Relaxed point defects in InLiMg14S15Se (P4mm)

Each is one defect in a periodic cell, named by the atoms that it adds and removes. Nearby atoms may have rearranged, and its site needn't be the most stable one. Unless it was free, the lattice is the bulk crystal's, which may come from another functional.

In in place of one Se atom (In3Li2Mg28S30Se, charge +2, atomic moments summing to 0.5 μB), loosely relaxed in r2SCAN:
64
Lattice="-7.4071 -7.4071 0 7.4071 -7.4071 0 0 -7.4071 10.4707" pbc="T T T"
S 1.822 -12.966 0.029
Mg -0.027 -11.108 0.022
S 1.826 -9.256 0.027
S -1.884 -9.249 0.028
Mg -3.739 -7.392 0.022
Mg 3.669 -7.423 0.023
S 1.821 -5.551 0.033
S 5.531 -5.568 0.028
Mg -0.027 -3.701 0.016
S 1.828 -1.859 0.034
S 5.45 -9.34 0.127
S -1.953 -5.476 0.126
In 4.137 -11.124 2.039
S 0.048 -14.776 2.562
Se -3.718 -11.111 2.558
S 0.077 -11.114 2.611
S 3.731 -7.51 2.632
S 0.05 -7.449 2.563
S -3.675 -7.308 2.632
S -0.105 -3.707 2.645
Mg -1.815 -12.968 2.68
Mg 1.749 -13.049 2.719
Mg -1.812 -9.258 2.679
Mg -5.562 -9.217 2.687
Mg 1.751 -9.179 2.714
Mg 1.848 -5.602 2.687
Mg 5.785 -8.998 2.932
Mg -1.618 -5.824 2.941
S -1.865 -12.959 5.196
S 1.917 -12.897 5.219
Mg -3.723 -11.113 5.184
S -5.571 -9.256 5.206
S -1.865 -9.267 5.196
S 1.918 -9.329 5.217
S 1.836 -5.562 5.206
Mg 0.004 -18.52 5.287
S -1.886 -16.695 5.327
Mg -3.719 -14.805 5.271
Li 0.02 -14.763 5.288
Mg 3.689 -14.827 5.273
S 5.522 -12.938 5.333
Mg -0.011 -11.113 5.252
Li 0.023 -7.464 5.29
Mg 3.733 -11.114 5.421
Mg 1.789 -16.623 7.721
Mg -5.615 -13.008 7.72
Mg -1.878 -12.958 7.712
S -3.724 -11.111 7.669
Mg -1.875 -9.266 7.714
Mg 1.842 -12.949 7.809
Mg 1.839 -9.275 7.809
S 0.009 -18.521 7.907
Mg -1.867 -16.658 7.854
S -3.734 -14.793 7.901
S -0.044 -14.77 7.893
S 3.673 -14.842 7.902
Mg 5.537 -12.974 7.856
S -0.041 -11.114 7.894
S 3.693 -11.11 7.937
S -0.042 -7.45 7.893
Mg -3.952 -11.108 9.95
In -0.036 -14.795 10.432
Mg 3.673 -11.113 10.417
In -0.036 -7.436 10.43

In in place of one Li atom (In3LiMg28S30Se2, charge +2), loosely relaxed in r2SCAN:
64
Lattice="-7.4071 -7.4071 0 7.4071 -7.4071 0 0 -7.4071 10.4707" pbc="T T T"
S -1.85 -9.256 0
S 1.852 -9.257 0.001
In 0.001 -7.41 0.04
S -1.846 -5.561 0.001
S 1.847 -5.56 0.001
S 0.002 -14.816 2.582
Mg -1.844 -12.97 2.615
Mg 1.85 -12.971 2.617
Se -3.7 -11.114 2.572
S 0.004 -11.125 2.602
Se 3.705 -11.109 2.572
Mg -5.557 -9.252 2.616
Mg 5.564 -9.253 2.616
S -3.709 -7.408 2.604
S 0.002 -7.407 2.592
S 3.718 -7.407 2.602
S 0.003 -3.691 2.602
Mg -1.826 -9.24 2.691
Mg 1.831 -9.237 2.688
Mg -1.828 -5.576 2.691
Mg 1.832 -5.579 2.69
S -1.818 -16.631 5.242
S 1.82 -16.63 5.244
S -1.821 -12.998 5.241
S 1.823 -13 5.242
S -5.506 -12.917 5.247
S 5.509 -12.917 5.249
Mg 0.001 -11.039 5.231
S -1.896 -9.307 5.248
S 1.898 -9.307 5.246
Mg -3.63 -7.41 5.233
Mg 3.631 -7.411 5.229
Mg 0.001 -3.78 5.23
In 0.001 -14.815 5.251
Mg -3.705 -11.109 5.28
Mg 3.704 -11.111 5.28
Li 0.001 -7.407 5.251
Mg -5.557 -12.96 7.789
Mg 5.556 -12.965 7.791
Mg -1.852 -9.259 7.791
Mg 1.851 -9.263 7.788
S 0 -7.408 7.836
S -0.002 -18.504 7.859
Mg -1.876 -16.686 7.857
Mg 1.876 -16.689 7.855
S -3.695 -14.814 7.855
S 0.003 -14.816 7.865
S 3.69 -14.814 7.858
Mg -1.876 -12.945 7.856
Mg 1.875 -12.94 7.856
S -3.701 -11.11 7.874
S -0.002 -11.127 7.858
S 3.706 -11.114 7.873
Mg -3.703 -11.111 10.403
Mg 3.705 -11.112 10.403
In 0.002 -7.408 10.361
Mg 0.002 -18.515 10.468
Mg -3.699 -14.814 10.468
Mg 3.704 -14.815 10.467
S -5.557 -12.971 10.455
S 5.563 -12.967 10.454
Mg 0.002 -11.11 10.468
S -1.846 -9.255 10.454
S 1.852 -9.251 10.455

Mg in place of one Li atom (In4Li3Mg57S60Se4, charge +1), relaxed in r2SCAN:
128
Lattice="7.4071 7.4071 -10.4707 7.4071 -7.4071 -10.4707 -7.4071 7.4071 -10.4707" pbc="T T T"
Mg 5.567 5.566 -28.748
Mg 9.247 5.565 -28.748
S 5.574 5.573 -26.168
Mg 7.406 7.407 -26.154
Mg 3.684 3.684 -26.13
Mg 11.128 3.684 -26.13
Mg 5.538 5.541 -23.597
Mg 9.275 5.534 -23.597
Mg 5.538 9.273 -23.597
S 3.703 3.7 -23.527
S 7.403 3.706 -23.538
S 3.703 7.407 -23.537
S 5.547 1.865 -20.952
S 9.267 1.86 -20.953
Mg 3.702 3.703 -21.008
Mg 11.108 3.703 -21.009
S 1.861 5.547 -20.953
S 5.556 5.551 -20.953
S 1.861 9.266 -20.953
Mg 3.702 11.11 -21.008
Mg 3.712 0 -20.937
Mg 11.106 0 -20.937
S 1.849 1.85 -20.947
Mg 0.001 3.711 -20.937
Mg 7.409 3.698 -20.935
Mg 3.701 7.407 -20.935
In 7.405 7.406 -20.942
Mg 0.002 11.103 -20.937
S 0 -0.001 -18.362
S 7.407 0 -18.396
Se 3.708 3.708 -18.376
S 0 7.407 -18.396
S 3.701 -0.001 -18.341
S 11.113 0 -18.34
Mg -1.841 1.84 -18.278
Mg 1.84 1.84 -18.278
S 0 3.701 -18.339
S 7.406 3.704 -18.34
Mg 1.829 5.581 -18.25
S 3.703 7.407 -18.342
Mg 1.829 9.233 -18.25
S -0.001 11.112 -18.339
Mg 5.582 -1.83 -18.249
Mg 9.232 -1.831 -18.25
Mg 5.581 1.829 -18.249
Mg 9.232 1.83 -18.25
Mg -1.83 5.581 -18.25
Mg 5.583 5.583 -18.24
Mg -1.83 9.232 -18.25
S 5.53 -1.877 -15.695
S 9.284 -1.875 -15.695
S 1.833 -1.832 -15.697
Mg 3.743 0 -15.702
Li 7.406 -0.001 -15.672
Mg 11.073 -0.001 -15.702
S -1.833 1.833 -15.697
S 1.832 1.831 -15.697
S 5.53 1.877 -15.695
S 9.284 1.874 -15.695
Mg -3.723 3.722 -15.66
Mg 0.001 3.742 -15.702
Mg 3.721 3.722 -15.659
Mg 7.408 3.711 -15.7
S -1.876 5.53 -15.695
S 1.876 5.531 -15.695
S 5.54 5.539 -15.694
Li -0.001 7.407 -15.672
Mg 3.712 7.407 -15.7
S -1.876 9.284 -15.695
S 1.876 9.282 -15.695
Mg 0.001 11.072 -15.702
Mg 5.557 -1.851 -13.15
Mg 9.257 -1.857 -13.151
Mg 5.556 1.851 -13.15
Mg 9.257 1.857 -13.151
Mg 1.853 5.554 -13.151
Mg 5.559 5.562 -13.158
Mg 9.254 5.556 -13.158
Mg 1.853 9.261 -13.151
Mg 5.559 9.252 -13.158
S 3.71 -3.707 -13.056
S 7.403 -3.706 -13.063
S 0.004 0 -13.066
S 3.696 -0.001 -13.066
Mg 1.869 1.872 -13.127
S -3.704 3.707 -13.056
S -0.004 3.7 -13.067
S 3.71 3.707 -13.056
S 7.403 3.705 -13.063
Mg -1.854 5.559 -13.15
S -3.709 7.406 -13.061
S 3.7 7.407 -13.061
Mg -1.855 9.254 -13.15
S 7.41 0 -13.043
S 0.003 7.407 -13.043
S 5.557 -5.553 -10.476
S 1.851 -1.851 -10.482
S 5.545 -1.864 -10.482
Mg 3.709 0 -10.465
In 7.405 -0.001 -10.499
S -1.851 1.855 -10.483
S 1.85 1.851 -10.482
S 5.546 1.864 -10.482
Mg 0.001 3.708 -10.464
Mg 3.701 3.703 -10.538
S -1.861 5.542 -10.481
S 1.86 5.547 -10.481
S -5.557 5.557 -10.475
S 5.557 5.552 -10.476
In -0.002 7.406 -10.499
In 7.405 7.407 -10.528
Se 3.698 -3.699 -7.905
S 0 -0.001 -7.908
S 3.703 -0.001 -7.872
Se -3.698 3.698 -7.905
S 0 3.702 -7.869
Se 3.698 3.698 -7.905
Mg 1.823 -1.825 -7.769
Mg -1.824 1.823 -7.769
Mg 1.824 1.824 -7.769
S 1.868 -1.866 -5.224
Li -0.001 0 -5.203
Mg 3.696 0 -5.229
S -1.868 1.868 -5.223
S 1.867 1.866 -5.224
Mg 0.001 3.695 -5.229
Mg 1.847 1.85 -2.687
S 0.003 0 -2.589

In in place of one Mg atom (In5Li4Mg55S60Se4, charge +1), relaxed in r2SCAN:
128
Lattice="7.4071 7.4071 -10.4707 7.4071 -7.4071 -10.4707 -7.4071 7.4071 -10.4707" pbc="T T T"
S 7.405 7.404 -28.863
Mg 5.578 5.577 -28.714
Mg 9.233 5.574 -28.719
Mg 5.575 9.234 -28.719
Mg 7.401 3.703 -26.171
S 5.535 5.536 -26.165
S 9.271 5.539 -26.164
Mg 3.703 7.402 -26.171
S 5.54 9.27 -26.164
Mg 3.704 3.704 -26.133
Li 7.357 7.357 -26.143
Mg 9.259 5.549 -23.619
Mg 5.553 5.552 -23.626
Mg 5.55 9.261 -23.619
S 3.703 3.704 -23.542
S 7.405 3.704 -23.534
S 3.704 7.405 -23.533
S 7.405 7.405 -23.518
Mg 3.705 3.704 -21.06
S 9.264 1.86 -20.951
S 1.856 9.267 -20.951
S 1.856 12.954 -20.95
Mg 11.11 0.003 -20.934
S 1.862 1.865 -20.95
S 5.545 1.863 -20.95
Mg 7.411 3.703 -20.938
S 1.862 5.542 -20.949
S 5.545 5.544 -20.949
S 9.264 5.547 -20.95
Mg 3.703 7.412 -20.938
Mg 0.002 11.111 -20.934
S 7.409 -0.003 -18.393
Se 3.703 3.704 -18.408
S -0.002 7.409 -18.393
S 3.704 0.005 -18.337
S 11.111 -0.002 -18.342
Mg 1.813 1.811 -18.286
Mg 5.594 1.812 -18.286
S 0.008 3.703 -18.334
S 7.4 3.703 -18.334
Mg 1.813 5.596 -18.286
Mg 5.594 5.595 -18.286
S 3.704 7.402 -18.337
S -0.002 11.11 -18.34
Mg 5.581 -1.834 -18.248
Mg 9.237 -1.829 -18.244
Mg 9.24 1.826 -18.248
Mg -1.833 5.58 -18.248
Mg -1.829 9.237 -18.244
Mg 1.826 9.24 -18.248
Mg 3.704 -3.704 -15.66
Mg 7.412 -3.704 -15.701
S 5.543 -1.867 -15.693
S 9.279 -1.873 -15.695
Mg 3.703 -0.055 -15.7
Li 7.458 -0.05 -15.672
S 1.87 1.864 -15.693
S 5.537 1.862 -15.692
S 9.274 1.864 -15.694
Mg -3.703 3.704 -15.66
Mg -0.053 3.704 -15.7
In 3.704 3.704 -15.675
Mg 7.459 3.703 -15.7
S -1.867 5.544 -15.693
S 1.87 5.543 -15.693
S 5.537 5.545 -15.693
Mg -3.704 7.412 -15.701
Li -0.05 7.457 -15.673
Mg 3.703 7.461 -15.7
S -1.872 9.279 -15.695
S 1.864 9.275 -15.694
Mg 9.261 -1.853 -13.156
Mg -1.854 9.262 -13.156
S 3.703 -3.704 -13.054
S 7.41 -3.703 -13.064
Mg 5.555 -1.859 -13.148
S 3.705 0.005 -13.067
Mg 1.836 1.834 -13.115
Mg 5.572 1.836 -13.115
Mg 9.265 1.852 -13.149
S -3.704 3.704 -13.054
S 0.007 3.704 -13.07
S 7.402 3.704 -13.07
Mg -1.858 5.554 -13.149
Mg 1.836 5.574 -13.115
Mg 5.571 5.572 -13.115
S -3.703 7.409 -13.062
S 3.704 7.403 -13.067
Mg 1.852 9.265 -13.149
S 7.408 -0.002 -13.047
S 3.703 3.703 -13.031
S -0.002 7.409 -13.047
S 5.551 -5.549 -10.479
Mg 3.705 -3.704 -10.538
Mg 7.402 -3.704 -10.467
S 5.551 -1.858 -10.479
In 0.002 0.001 -10.5
Mg 3.703 -0.004 -10.463
In 7.408 0.001 -10.5
S -1.856 1.858 -10.48
S 1.862 1.864 -10.48
S 5.546 1.863 -10.479
Mg -3.703 3.704 -10.538
Mg -0.004 3.703 -10.463
Mg 3.704 3.704 -10.494
S -1.856 5.549 -10.48
S 1.861 5.543 -10.479
S 5.546 5.544 -10.479
Mg -3.704 7.402 -10.467
In 0.002 7.407 -10.5
Se 3.703 -3.704 -7.906
S 0.001 0.002 -7.922
S 3.704 0.002 -7.871
Se -3.704 3.703 -7.906
S 0.003 3.703 -7.87
Se 3.703 3.703 -7.894
Mg 1.833 -1.826 -7.777
Mg -1.826 1.834 -7.778
Mg 1.829 1.829 -7.773
S 1.867 -1.864 -5.223
Li 0.051 0.05 -5.202
S -1.864 1.867 -5.223
S 1.872 1.872 -5.225
Mg 1.858 -1.851 -2.678
Mg -1.852 1.86 -2.678
Mg 1.854 1.853 -2.685
S 0.001 0.002 -2.576
In 0.001 0 -0.029

Mg in place of one In atom (In3Li4Mg57S60Se4, charge -1), relaxed in r2SCAN:
128
Lattice="7.4071 7.4071 -10.4707 7.4071 -7.4071 -10.4707 -7.4071 7.4071 -10.4707" pbc="T T T"
Mg 5.602 5.603 -28.747
Mg 7.407 3.709 -26.177
S 5.534 5.534 -26.168
Mg 3.71 7.407 -26.175
Mg 3.704 3.703 -26.129
Mg 5.551 5.551 -23.624
S 3.701 3.703 -23.526
S 7.408 3.704 -23.537
S 3.702 7.407 -23.535
S 3.701 11.111 -23.526
S 1.85 1.85 -20.954
S 5.552 1.856 -20.951
S 9.262 1.857 -20.951
Mg 3.663 3.662 -21.008
S 1.854 5.547 -20.95
S 5.542 5.542 -20.95
S 9.272 5.541 -20.951
S 1.856 9.267 -20.951
S 1.849 12.963 -20.954
Mg 3.659 -0.001 -20.938
Mg 11.154 -0.001 -20.938
Mg 0 3.66 -20.937
Mg 7.407 3.705 -20.937
Mg 3.704 7.407 -20.937
Mg 0 11.153 -20.938
S 0 -0.001 -18.403
S 7.407 -0.001 -18.392
Se 3.699 3.701 -18.375
S 0 7.406 -18.392
Se 3.699 11.112 -18.375
Mg 1.805 -1.804 -18.276
S 3.713 0 -18.34
S 11.102 0 -18.34
Mg -1.804 1.804 -18.276
Mg 1.805 1.804 -18.276
S 0 3.711 -18.34
S 7.407 3.703 -18.338
S 3.702 7.407 -18.34
S 0 11.104 -18.34
Mg 5.575 -1.83 -18.246
Mg 9.24 -1.829 -18.246
Mg 5.576 1.829 -18.246
Mg 9.239 1.829 -18.246
Mg -1.827 5.574 -18.247
Mg 1.827 5.575 -18.247
Mg 5.577 5.577 -18.243
Mg -1.826 9.239 -18.248
Mg 1.827 9.239 -18.248
Mg 3.704 -3.704 -15.658
Mg 7.407 -3.708 -15.694
S 1.874 -1.874 -15.697
S 5.539 -1.867 -15.694
S 9.275 -1.868 -15.694
Li 0.001 0 -15.748
Mg 3.697 -0.001 -15.705
Li 7.408 0 -15.671
S -1.874 1.873 -15.697
S 1.874 1.874 -15.697
S 5.538 1.867 -15.694
S 9.276 1.867 -15.694
Mg -3.704 3.704 -15.658
Mg 0 3.697 -15.706
Mg 3.704 3.704 -15.658
Mg 7.407 3.707 -15.694
S -1.868 5.54 -15.695
S 1.868 5.539 -15.695
S 5.535 5.535 -15.691
Mg -3.708 7.407 -15.696
Li 0.001 7.407 -15.674
Mg 3.708 7.407 -15.696
S -1.868 9.274 -15.695
S 1.869 9.275 -15.695
Mg 1.857 -1.855 -13.154
Mg 5.553 -1.859 -13.151
Mg 9.261 -1.857 -13.151
Mg -1.855 1.856 -13.154
Mg 1.856 1.855 -13.154
Mg 5.554 1.858 -13.151
Mg 9.26 1.857 -13.151
Mg -1.858 5.551 -13.152
Mg 1.858 5.552 -13.152
Mg -1.857 9.263 -13.152
Mg 1.858 9.262 -13.152
S 3.705 -3.705 -13.056
S 7.408 -3.696 -13.067
S 0 0 -13.05
S 3.707 0 -13.064
S 0.001 3.705 -13.067
S 3.705 3.703 -13.056
S 7.408 3.697 -13.067
Mg 5.583 5.583 -13.125
S -3.693 7.408 -13.067
S 3.695 7.407 -13.067
S 7.406 0 -13.047
S -0.001 7.407 -13.047
S 7.406 7.407 -13.027
S 5.557 -5.558 -10.483
Mg 3.745 -3.746 -10.537
S 5.553 -1.859 -10.479
In 0.001 0 -10.502
Mg 3.703 -0.001 -10.466
In 7.408 0 -10.499
S -1.866 1.865 -10.48
S 1.866 1.866 -10.481
S 5.552 1.859 -10.48
Mg -3.744 3.746 -10.537
Mg 0 3.701 -10.466
Mg 3.745 3.746 -10.537
S -1.854 5.551 -10.48
S 1.854 5.55 -10.48
S 5.558 5.557 -10.483
In 0.001 7.407 -10.5
Se 3.708 -3.707 -7.904
S 0 -0.001 -7.923
S 3.706 0 -7.87
S 0 3.704 -7.867
Se 3.708 3.705 -7.904
Mg 1.831 -1.83 -7.773
Mg -1.83 1.829 -7.773
Mg 1.83 1.829 -7.773
S 1.873 -1.873 -5.22
S -1.873 1.872 -5.22
S 1.873 1.873 -5.22
Li 0.001 0 -5.118
Mg 1.824 -1.822 -2.654
Mg -1.823 1.823 -2.654
Mg 1.823 1.822 -2.654
Mg 0.001 0 -0.024
